Relaxed structures: Pm-3m CsHgF3(100) on R-3m BaNiF6(11-20)

4 cells of CsHgF3(100) on 3 of BaNiF6(11-20), with [010] along [1-10-1]; the film is strained by +4.8% and −0.9% in the plane and −1.2% along its normal. The learned potential PET-MAD placed the film on the substrate, for up to three pairs of terminations. DFT then relaxed up to 6 Å on each side of the interface, with the rest of the substrate held and the rest of the film rigid, and the same atoms of each slab alone.

The interface (15 Ba, 20 Cs, 150 F, 20 Hg and 15 Ni atoms), relaxed in r2SCAN+rVV10:
220
Lattice="4.777 0 0 0.4502 18.1665 0 0 0 53.76" pbc="T T F"
F 0.537 2.413 7.243
F 2.76 3.671 7.218
F 3.872 8.469 7.243
F 1.318 9.726 7.218
F 2.43 14.524 7.243
F 4.653 15.782 7.218
F 2.445 1.426 8.408
Ni 1.667 3.034 8.443
F 0.89 4.644 8.444
F 1.002 7.481 8.408
Ni 5.002 9.09 8.443
F 4.225 10.699 8.444
F 4.337 13.537 8.408
Ni 3.559 15.146 8.443
F 2.783 16.755 8.444
Ba 0 0.008 8.589
Ba 3.334 6.064 8.589
Ba 1.892 12.119 8.589
F 0.564 2.427 9.73
F 2.806 3.627 9.707
F 3.898 8.482 9.73
F 1.363 9.682 9.707
F 2.456 14.538 9.73
F 4.698 15.738 9.707
F 3.508 0.594 10.932
F 4.588 5.481 10.941
F 2.066 6.649 10.932
F 3.146 11.537 10.941
F 0.624 12.705 10.932
F 1.704 17.592 10.941
Ba 4.054 3.031 12.14
Ba 2.612 9.086 12.14
Ba 1.17 15.142 12.14
Ni 2.387 0.004 12.181
F 1.643 1.617 12.179
F 1.69 4.447 12.16
Ni 0.945 6.06 12.181
F 0.201 7.672 12.179
F 5.024 10.503 12.16
Ni 4.279 12.115 12.181
F 3.535 13.728 12.179
F 3.582 16.558 12.16
F 3.526 0.583 13.416
F 4.586 5.472 13.416
F 2.084 6.639 13.416
F 3.144 11.528 13.416
F 0.641 12.694 13.416
F 1.702 17.583 13.416
F 0.53 2.445 14.564
F 2.805 3.611 14.564
F 3.865 8.5 14.564
F 1.362 9.666 14.564
F 2.423 14.556 14.564
F 4.697 15.722 14.564
Ba 0 0 15.802
F 2.409 1.41 15.802
Ni 1.667 3.028 15.802
F 0.926 4.645 15.802
Ba 3.335 6.056 15.802
F 0.966 7.466 15.802
Ni 0.225 9.083 15.802
F 4.261 10.701 15.802
Ba 1.893 12.111 15.802
F 4.301 13.521 15.802
Ni 3.56 15.139 15.802
F 2.819 16.756 15.802
F 0.53 2.445 17.04
F 2.805 3.611 17.04
F 3.865 8.5 17.04
F 1.362 9.666 17.04
F 2.423 14.556 17.04
F 4.697 15.722 17.04
F 3.526 0.583 18.188
F 4.586 5.472 18.188
F 2.084 6.639 18.188
F 3.144 11.528 18.188
F 0.641 12.694 18.188
F 1.702 17.583 18.188
F 1.655 1.593 19.44
Ba 4.06 3.016 19.421
F 1.686 4.44 19.422
Ni 0.945 6.051 19.422
F 0.206 7.662 19.429
Ba 2.612 9.077 19.446
F 5.03 10.479 19.398
Ni 4.295 12.091 19.425
Ba 1.183 15.121 19.435
F 3.589 16.543 19.378
Ni 2.85 18.15 19.418
F 3.552 13.703 19.471
F 0.677 12.645 20.647
F 3.541 0.552 20.654
F 4.586 5.468 20.658
F 2.072 6.625 20.669
F 3.189 11.495 20.683
F 1.744 17.549 20.672
F 4.582 15.738 21.732
F 0.546 2.398 21.796
F 2.807 3.584 21.821
F 3.831 8.481 21.848
F 1.303 9.678 21.895
F 2.325 14.562 21.94
Ni 1.656 3.002 23.048
F 0.896 4.616 23.048
Ba 3.299 5.988 23.047
F 4.323 13.473 22.972
Ba 0.467 18.147 23.04
F 2.42 1.392 23.11
F 0.933 7.425 23.118
Ni 4.956 9.046 23.118
Ba 1.895 12.082 23.095
Ni 3.587 15.094 23.065
F 4.199 10.669 23.226
F 2.855 16.715 23.242
F 0.477 2.405 24.249
F 4.888 15.64 24.161
F 2.77 3.612 24.285
F 3.794 8.39 24.302
F 1.27 9.597 24.373
F 2.629 14.477 24.398
F 4.111 0.304 25.657
F 2.051 11.882 25.738
F 4.284 5.181 25.837
Hg 4.076 2.73 26.199
Hg 4.424 11.743 26.224
Hg 4.558 7.373 26.278
Hg 4.27 16.233 26.292
F 2.06 7.231 26.351
F 4.511 13.861 26.458
F 1.998 16.357 26.542
F 1.835 2.651 26.663
F 4.377 9.654 26.682
F 4.198 2.702 28.436
Cs 1.893 4.99 28.441
Cs 1.657 0.411 28.506
F 4.354 7.163 28.51
Cs 2.01 9.507 28.541
F 4.404 11.813 28.539
Cs 2.041 14.016 28.465
F 4.439 16.382 28.5
F 4.122 0.421 30.737
F 1.79 2.692 30.737
Hg 4.178 2.692 30.737
F 4.234 4.962 30.737
F 1.902 7.233 30.737
Hg 4.291 7.233 30.737
F 4.347 9.504 30.737
F 2.015 11.775 30.737
Hg 4.403 11.775 30.737
F 4.46 14.046 30.737
F 2.127 16.316 30.737
Hg 4.516 16.316 30.737
Cs 1.733 0.421 32.995
F 4.178 2.692 32.995
Cs 1.846 4.962 32.995
F 4.291 7.233 32.995
Cs 1.959 9.504 32.995
F 4.403 11.775 32.995
Cs 2.071 14.046 32.995
F 4.516 16.316 32.995
F 4.122 0.421 35.253
F 1.79 2.692 35.253
Hg 4.178 2.692 35.253
F 4.234 4.962 35.253
F 1.902 7.233 35.253
Hg 4.291 7.233 35.253
F 4.347 9.504 35.253
F 2.015 11.775 35.253
Hg 4.403 11.775 35.253
F 4.46 14.046 35.253
F 2.127 16.316 35.253
Hg 4.516 16.316 35.253
Cs 1.733 0.421 37.511
F 4.178 2.692 37.511
Cs 1.846 4.962 37.511
F 4.291 7.233 37.511
Cs 1.959 9.504 37.511
F 4.403 11.775 37.511
Cs 2.071 14.046 37.511
F 4.516 16.316 37.511
F 4.122 0.421 39.769
F 1.79 2.692 39.769
Hg 4.178 2.692 39.769
F 4.234 4.962 39.769
F 1.902 7.233 39.769
Hg 4.291 7.233 39.769
F 4.347 9.504 39.769
F 2.015 11.775 39.769
Hg 4.403 11.775 39.769
F 4.46 14.046 39.769
F 2.127 16.316 39.769
Hg 4.516 16.316 39.769
Cs 1.73 0.417 41.956
F 4.176 2.685 42.027
Cs 1.842 4.959 41.956
F 4.288 7.227 42.027
Cs 1.955 9.501 41.956
F 4.401 11.768 42.027
Cs 2.067 14.042 41.956
F 4.513 16.31 42.027
F 4.113 0.42 44.207
F 1.787 2.687 44.233
F 4.225 4.962 44.207
F 1.9 7.228 44.233
F 4.338 9.504 44.207
F 2.012 11.77 44.233
F 4.45 14.045 44.207
F 2.125 16.312 44.233
Hg 4.175 2.692 44.284
Hg 4.287 7.234 44.284
Hg 4.4 11.775 44.284
Hg 4.513 16.317 44.284
Cs 1.728 0.417 46.237
Cs 1.841 4.959 46.237
Cs 1.953 9.501 46.237
Cs 2.066 14.042 46.237
F 4.172 2.69 46.488
F 4.285 7.231 46.488
F 4.397 11.773 46.488
F 4.51 16.314 46.488

The strained slab of Pm-3m CsHgF3(100) alone (20 Cs, 60 F and 20 Hg atoms), relaxed in r2SCAN+rVV10:
100
Lattice="4.777 0 0 0.4502 18.1665 0 0 0 33.6" pbc="T T F"
F 4.12 0.385 6.673
Hg 4.177 2.656 6.702
F 4.233 4.926 6.672
Hg 4.288 7.199 6.703
F 4.346 9.468 6.673
Hg 4.405 11.741 6.704
F 4.459 14.011 6.672
Hg 4.514 16.282 6.703
F 1.79 2.657 6.765
F 1.899 7.199 6.766
F 2.021 11.739 6.765
F 2.124 16.283 6.765
Cs 1.735 0.388 8.945
Cs 1.847 4.927 8.946
Cs 1.96 9.469 8.946
Cs 2.073 14.011 8.946
F 4.178 2.654 8.955
F 4.292 7.192 8.956
F 4.405 11.733 8.957
F 4.514 16.276 8.955
F 4.126 0.385 11.211
F 1.794 2.656 11.211
Hg 4.182 2.656 11.211
F 4.238 4.927 11.211
F 1.906 7.198 11.211
Hg 4.295 7.198 11.211
F 4.351 9.469 11.211
F 2.019 11.739 11.211
Hg 4.407 11.739 11.211
F 4.464 14.01 11.211
F 2.131 16.281 11.211
Hg 4.52 16.281 11.211
Cs 1.737 0.385 13.469
F 4.182 2.656 13.469
Cs 1.85 4.927 13.469
F 4.295 7.198 13.469
Cs 1.962 9.469 13.469
F 4.407 11.739 13.469
Cs 2.075 14.01 13.469
F 4.52 16.281 13.469
F 4.126 0.385 15.726
F 1.794 2.656 15.726
Hg 4.182 2.656 15.726
F 4.238 4.927 15.726
F 1.906 7.198 15.726
Hg 4.295 7.198 15.726
F 4.351 9.469 15.726
F 2.019 11.739 15.726
Hg 4.407 11.739 15.726
F 4.464 14.01 15.726
F 2.131 16.281 15.726
Hg 4.52 16.281 15.726
Cs 1.737 0.385 17.984
F 4.182 2.656 17.984
Cs 1.85 4.927 17.984
F 4.295 7.198 17.984
Cs 1.962 9.469 17.984
F 4.407 11.739 17.984
Cs 2.075 14.01 17.984
F 4.52 16.281 17.984
F 4.126 0.385 20.242
F 1.794 2.656 20.242
Hg 4.182 2.656 20.242
F 4.238 4.927 20.242
F 1.906 7.198 20.242
Hg 4.295 7.198 20.242
F 4.351 9.469 20.242
F 2.019 11.739 20.242
Hg 4.407 11.739 20.242
F 4.464 14.01 20.242
F 2.131 16.281 20.242
Hg 4.52 16.281 20.242
Cs 1.734 0.382 22.429
Cs 1.846 4.924 22.429
Cs 1.959 9.465 22.429
Cs 2.071 14.007 22.429
F 4.179 2.65 22.501
F 4.292 7.191 22.501
F 4.404 11.733 22.501
F 4.517 16.275 22.501
F 4.117 0.385 24.68
F 1.791 2.651 24.706
F 4.229 4.927 24.68
F 1.904 7.193 24.706
F 4.342 9.468 24.68
F 2.016 11.735 24.706
F 4.454 14.01 24.68
F 2.129 16.276 24.706
Hg 4.179 2.657 24.757
Hg 4.291 7.198 24.757
Hg 4.404 11.74 24.757
Hg 4.516 16.282 24.757
Cs 1.732 0.382 26.71
Cs 1.845 4.924 26.71
Cs 1.957 9.466 26.71
Cs 2.07 14.007 26.71
F 4.176 2.654 26.961
F 4.289 7.196 26.961
F 4.401 11.738 26.961
F 4.514 16.279 26.961

The interface (15 Ba, 20 Cs, 150 F, 20 Hg and 15 Ni atoms), relaxed in r2SCAN+rVV10:
220
Lattice="4.777 0 0 0.4502 18.1665 0 0 0 53.76" pbc="T T F"
F 0.537 2.413 6.988
F 2.76 3.671 6.963
F 3.872 8.469 6.988
F 1.318 9.726 6.963
F 2.43 14.524 6.988
F 4.653 15.782 6.963
F 2.445 1.426 8.152
Ni 1.667 3.034 8.188
F 0.89 4.644 8.189
F 1.002 7.481 8.152
Ni 5.002 9.09 8.188
F 4.225 10.699 8.189
F 4.337 13.537 8.152
Ni 3.559 15.146 8.188
F 2.783 16.755 8.189
Ba 0 0.008 8.334
Ba 3.334 6.064 8.334
Ba 1.892 12.119 8.334
F 0.564 2.427 9.475
F 2.806 3.627 9.452
F 3.898 8.482 9.475
F 1.363 9.682 9.452
F 2.456 14.538 9.475
F 4.698 15.738 9.452
F 3.508 0.594 10.677
F 4.588 5.481 10.685
F 2.066 6.649 10.677
F 3.146 11.537 10.685
F 0.624 12.705 10.677
F 1.704 17.592 10.685
Ni 2.387 0.004 11.926
F 1.643 1.617 11.923
Ba 4.054 3.031 11.885
F 1.69 4.447 11.905
Ni 0.945 6.06 11.926
F 0.201 7.672 11.923
Ba 2.612 9.086 11.885
F 5.024 10.503 11.905
Ni 4.279 12.115 11.926
F 3.535 13.728 11.923
Ba 1.17 15.142 11.885
F 3.582 16.558 11.905
F 3.526 0.583 13.161
F 4.586 5.472 13.161
F 2.084 6.639 13.161
F 3.144 11.528 13.161
F 0.641 12.694 13.161
F 1.702 17.583 13.161
F 0.53 2.445 14.308
F 2.805 3.611 14.308
F 3.865 8.5 14.308
F 1.362 9.666 14.308
F 2.423 14.556 14.308
F 4.697 15.722 14.308
Ba 0 0 15.546
F 2.409 1.41 15.546
Ni 1.667 3.028 15.546
F 0.926 4.645 15.546
Ba 3.335 6.056 15.546
F 0.966 7.466 15.546
Ni 0.225 9.083 15.546
F 4.261 10.701 15.546
Ba 1.893 12.111 15.546
F 4.301 13.521 15.546
Ni 3.56 15.139 15.546
F 2.819 16.756 15.546
F 0.53 2.445 16.785
F 2.805 3.611 16.785
F 3.865 8.5 16.785
F 1.362 9.666 16.785
F 2.423 14.556 16.785
F 4.697 15.722 16.785
F 3.526 0.583 17.932
F 4.586 5.472 17.932
F 2.084 6.639 17.932
F 3.144 11.528 17.932
F 0.641 12.694 17.932
F 1.702 17.583 17.932
F 1.694 4.432 19.146
F 1.649 1.602 19.203
Ba 4.056 3.024 19.162
Ni 0.956 6.043 19.173
F 0.212 7.66 19.206
Ba 2.628 9.058 19.193
F 0.261 10.493 19.173
Ni 4.282 12.105 19.162
F 3.527 13.717 19.189
Ba 1.163 15.145 19.189
F 3.585 16.537 19.16
Ni 2.845 18.155 19.169
F 3.552 0.564 20.394
F 4.615 5.441 20.43
F 2.093 6.616 20.429
F 3.158 11.497 20.413
F 0.635 12.703 20.411
F 1.733 17.558 20.436
F 0.444 2.492 21.638
F 2.709 3.657 21.555
F 3.925 8.414 21.722
F 1.347 9.653 21.664
F 2.392 14.551 21.693
F 4.592 15.779 21.694
Ba 1.89 12.097 22.639
Ba 4.696 0.022 22.734
F 2.389 1.375 22.738
Ni 1.659 3.005 22.839
Ba 3.409 5.998 22.779
F 4.213 10.667 22.935
F 4.33 13.536 22.932
F 0.931 4.639 23.015
F 1.094 7.47 23.034
Ni 0.257 9.068 22.961
Ni 3.511 15.136 22.965
F 2.679 16.735 23.049
F 2.865 3.536 24.019
F 0.611 2.325 24.097
F 3.962 8.411 24.212
F 1.37 9.782 24.152
F 2.42 14.434 24.183
F 4.615 15.801 24.183
F 3.885 5.603 26.332
F 4.047 0.573 26.362
Cs 1.628 7.863 26.482
Cs 2.056 16.558 26.46
F 4.131 10.247 26.57
F 4.293 14.241 26.597
Cs 1.602 3.177 26.678
Cs 1.817 12.24 26.702
Hg 3.973 0.844 28.538
Hg 3.994 5.442 28.535
F 1.585 0.867 28.675
F 3.985 3.147 28.658
F 1.602 5.454 28.676
F 4.069 7.7 28.702
Hg 4.13 9.972 28.681
Hg 4.293 14.486 28.703
F 1.742 9.961 28.772
F 1.902 14.491 28.782
F 4.341 16.75 28.75
F 4.21 12.228 28.962
F 3.949 0.907 30.828
Cs 1.594 3.147 30.848
F 4.017 5.396 30.829
Cs 1.691 7.644 30.858
F 4.129 9.876 30.881
Cs 1.821 12.223 30.931
F 4.286 14.568 30.89
Cs 1.948 16.822 30.857
F 1.538 0.875 33.093
Hg 3.926 0.875 33.093
F 3.983 3.146 33.093
F 1.651 5.417 33.093
Hg 4.039 5.417 33.093
F 4.095 7.688 33.093
F 1.763 9.959 33.093
Hg 4.152 9.959 33.093
F 4.208 12.229 33.093
F 1.876 14.5 33.093
Hg 4.264 14.5 33.093
F 4.32 16.771 33.093
F 3.926 0.875 35.35
Cs 1.594 3.146 35.35
F 4.039 5.417 35.35
Cs 1.707 7.688 35.35
F 4.152 9.959 35.35
Cs 1.819 12.229 35.35
F 4.264 14.5 35.35
Cs 1.932 16.771 35.35
F 1.538 0.875 37.608
Hg 3.926 0.875 37.608
F 3.983 3.146 37.608
F 1.651 5.417 37.608
Hg 4.039 5.417 37.608
F 4.095 7.688 37.608
F 1.763 9.959 37.608
Hg 4.152 9.959 37.608
F 4.208 12.229 37.608
F 1.876 14.5 37.608
Hg 4.264 14.5 37.608
F 4.32 16.771 37.608
F 3.926 0.875 39.866
Cs 1.594 3.146 39.866
F 4.039 5.417 39.866
Cs 1.707 7.688 39.866
F 4.152 9.959 39.866
Cs 1.819 12.229 39.866
F 4.264 14.5 39.866
Cs 1.932 16.771 39.866
F 1.538 0.875 42.124
Hg 3.926 0.875 42.124
F 3.983 3.146 42.124
F 1.651 5.417 42.124
Hg 4.039 5.417 42.124
F 4.095 7.688 42.124
F 1.763 9.959 42.124
Hg 4.152 9.959 42.124
F 4.208 12.229 42.124
F 1.876 14.5 42.124
Hg 4.264 14.5 42.124
F 4.32 16.771 42.124
F 3.922 0.868 44.365
Cs 1.59 3.142 44.432
F 4.035 5.41 44.365
Cs 1.703 7.684 44.432
F 4.147 9.952 44.365
Cs 1.815 12.226 44.432
F 4.26 14.493 44.365
Cs 1.928 16.767 44.432
F 1.535 0.874 46.605
F 1.647 5.415 46.605
F 1.76 9.957 46.605
F 1.872 14.499 46.605
Hg 3.923 0.876 46.667
F 3.982 3.144 46.694
Hg 4.036 5.418 46.667
F 4.094 7.686 46.694
Hg 4.149 9.959 46.667
F 4.207 12.227 46.694
Hg 4.261 14.501 46.667
F 4.319 16.769 46.694

The strained slab of Pm-3m CsHgF3(100) alone (20 Cs, 60 F and 20 Hg atoms), relaxed in r2SCAN+rVV10:
100
Lattice="4.777 0 0 0.4502 18.1665 0 0 0 33.6" pbc="T T F"
F 3.918 0.874 6.639
F 4.03 5.416 6.639
F 4.143 9.957 6.639
F 4.255 14.499 6.639
Cs 1.585 3.142 6.888
Cs 1.698 7.684 6.888
Cs 1.81 12.225 6.888
Cs 1.923 16.767 6.888
Hg 3.92 0.876 8.844
Hg 4.033 5.417 8.844
Hg 4.145 9.959 8.844
Hg 4.258 14.501 8.844
F 1.532 0.87 8.895
F 3.973 3.146 8.921
F 1.644 5.412 8.895
F 4.085 7.688 8.921
F 1.757 9.953 8.895
F 4.198 12.229 8.921
F 1.869 14.495 8.895
F 4.31 16.771 8.921
F 3.919 0.868 11.1
F 4.031 5.41 11.1
F 4.144 9.952 11.1
F 4.256 14.493 11.1
Cs 1.588 3.145 11.171
Cs 1.701 7.686 11.171
Cs 1.813 12.228 11.171
Cs 1.926 16.77 11.171
F 1.534 0.876 13.359
Hg 3.923 0.876 13.359
F 3.979 3.146 13.359
F 1.647 5.417 13.359
Hg 4.035 5.417 13.359
F 4.091 7.688 13.359
F 1.759 9.959 13.359
Hg 4.148 9.959 13.359
F 4.204 12.23 13.359
F 1.872 14.501 13.359
Hg 4.26 14.501 13.359
F 4.317 16.771 13.359
F 3.923 0.876 15.617
Cs 1.59 3.146 15.617
F 4.035 5.417 15.617
Cs 1.703 7.688 15.617
F 4.148 9.959 15.617
Cs 1.815 12.23 15.617
F 4.26 14.501 15.617
Cs 1.928 16.771 15.617
F 1.534 0.876 17.875
Hg 3.923 0.876 17.875
F 3.979 3.146 17.875
F 1.647 5.417 17.875
Hg 4.035 5.417 17.875
F 4.091 7.688 17.875
F 1.759 9.959 17.875
Hg 4.148 9.959 17.875
F 4.204 12.23 17.875
F 1.872 14.501 17.875
Hg 4.26 14.501 17.875
F 4.317 16.771 17.875
F 3.923 0.876 20.132
Cs 1.59 3.146 20.132
F 4.035 5.417 20.132
Cs 1.703 7.688 20.132
F 4.148 9.959 20.132
Cs 1.815 12.23 20.132
F 4.26 14.501 20.132
Cs 1.928 16.771 20.132
F 1.534 0.876 22.39
Hg 3.923 0.876 22.39
F 3.979 3.146 22.39
F 1.647 5.417 22.39
Hg 4.035 5.417 22.39
F 4.091 7.688 22.39
F 1.759 9.959 22.39
Hg 4.148 9.959 22.39
F 4.204 12.23 22.39
F 1.872 14.501 22.39
Hg 4.26 14.501 22.39
F 4.317 16.771 22.39
F 3.918 0.869 24.631
F 4.031 5.41 24.631
F 4.143 9.952 24.631
F 4.256 14.493 24.631
Cs 1.586 3.142 24.699
Cs 1.699 7.684 24.699
Cs 1.811 12.226 24.699
Cs 1.924 16.767 24.699
F 1.531 0.874 26.871
Hg 3.92 0.876 26.934
F 1.643 5.416 26.871
Hg 4.032 5.418 26.934
F 1.756 9.957 26.871
Hg 4.145 9.96 26.934
F 1.869 14.499 26.871
Hg 4.257 14.501 26.934
F 3.978 3.144 26.961
F 4.091 7.686 26.961
F 4.203 12.227 26.961
F 4.316 16.769 26.961
